Relaxed surfaces of TbCoGe3 (Cmmm)

Miller indices refer to the conventional cell with roughly a = 4.1 Å, b = 21.4 Å, c = 4.1 Å. A slab's termination, or an adsorbate's site, needn't be the most stable one. Unless it was free, the lattice is the bulk crystal's, which may come from another functional.

A (131) slab with C added as an adsorbate (1 C, 6 Co, 18 Ge and 6 Tb atoms), relaxed in RPBE with the first 16 atoms held:
31
Lattice="5.8725 0 0 1.463 11.7663 0 0 0 21.7739" pbc="T T F"
Co 2.976 1.181 6.715
Ge 1.3 5.172 6.671
Ge 3.107 8.881 6.684
Ge 5.725 8.869 6.652
Ge 3.069 3.429 6.938
Tb 5.966 2.369 7.068
Tb 4.363 6.166 7.061
Ge 2.848 11.352 7.13
Ge 6.029 11.359 7.124
Co 1.468 7.346 7.384
Co 0.027 0.013 9.122
Ge 4.348 4.107 9.238
Ge 2.911 7.816 9.243
Ge 5.86 7.829 9.225
Tb 2.982 1.233 9.415
Tb 1.434 5.038 9.859
Ge 5.983 2.209 10.015
Ge 2.958 10.245 10.112
Ge 5.872 10.225 10.057
Co 4.311 6.228 10.368
C 3.245 5.661 11.744
Ge 2.435 7.511 11.872
Co 4.369 10.776 11.901
Tb 0.044 0.235 12.202
Tb 4.507 3.742 12.284
Ge 5.776 6.66 12.254
Co 1.733 5.195 12.534
Ge 3.155 1.147 12.66
Ge 1.422 2.903 12.658
Ge 5.971 9.267 12.666
Ge 2.925 9.495 13.284

A (131) slab with C added as an adsorbate (1 C, 6 Co, 18 Ge and 6 Tb atoms), relaxed in RPBE with the first 16 atoms held:
31
Lattice="5.8725 0 0 1.463 11.7663 0 0 0 21.7739" pbc="T T F"
Co 2.976 1.181 6.715
Ge 1.3 5.172 6.671
Ge 3.107 8.881 6.684
Ge 5.725 8.869 6.652
Ge 3.069 3.429 6.938
Tb 5.966 2.369 7.068
Tb 4.363 6.166 7.061
Ge 2.848 11.352 7.13
Ge 6.029 11.359 7.124
Co 1.468 7.346 7.384
Co 0.027 0.013 9.122
Ge 4.348 4.107 9.238
Ge 2.911 7.816 9.243
Ge 5.86 7.829 9.225
Tb 2.982 1.233 9.415
Tb 1.434 5.038 9.859
Ge 5.93 2.172 9.997
Ge 2.951 10.211 10.061
Ge 5.872 10.207 10.059
Co 4.426 6.242 10.175
Co 4.389 10.724 11.93
Ge 3.048 6.822 12.032
Ge 5.759 6.7 12.139
Tb 5.878 0.123 12.201
Ge 1.291 2.846 12.207
Tb 4.286 3.949 12.374
Ge 3.084 1.137 12.62
Co 1.405 5.08 12.744
Ge 2.722 9.226 12.669
Ge 5.987 9.184 12.668
C 2.843 5.505 13.543

A (131) slab (6 Co, 18 Ge and 6 Tb atoms), relaxed in RPBE with the first 16 atoms held:
30
Lattice="5.8725 0 0 1.463 11.7663 0 0 0 21.7739" pbc="T T F"
Co 2.976 1.181 6.715
Ge 1.3 5.172 6.671
Ge 3.107 8.881 6.684
Ge 5.725 8.869 6.652
Ge 3.069 3.429 6.938
Tb 5.966 2.369 7.068
Tb 4.363 6.166 7.061
Ge 2.848 11.352 7.13
Ge 6.029 11.359 7.124
Co 1.468 7.346 7.384
Co 0.027 0.013 9.122
Ge 4.348 4.107 9.238
Ge 2.911 7.816 9.243
Ge 5.86 7.829 9.225
Tb 2.982 1.233 9.415
Tb 1.434 5.038 9.859
Ge 5.942 2.165 10.034
Ge 2.969 10.224 10.03
Ge 5.89 10.209 10.049
Co 4.388 6.257 10.156
Co 4.408 10.694 11.891
Ge 3.03 6.685 12.147
Tb 0.049 0.107 12.21
Tb 4.32 3.901 12.21
Ge 5.721 6.679 12.157
Ge 1.347 2.843 12.335
Ge 3.111 1.098 12.609
Co 1.439 5.089 12.559
Ge 2.769 9.156 12.586
Ge 6.025 9.17 12.623
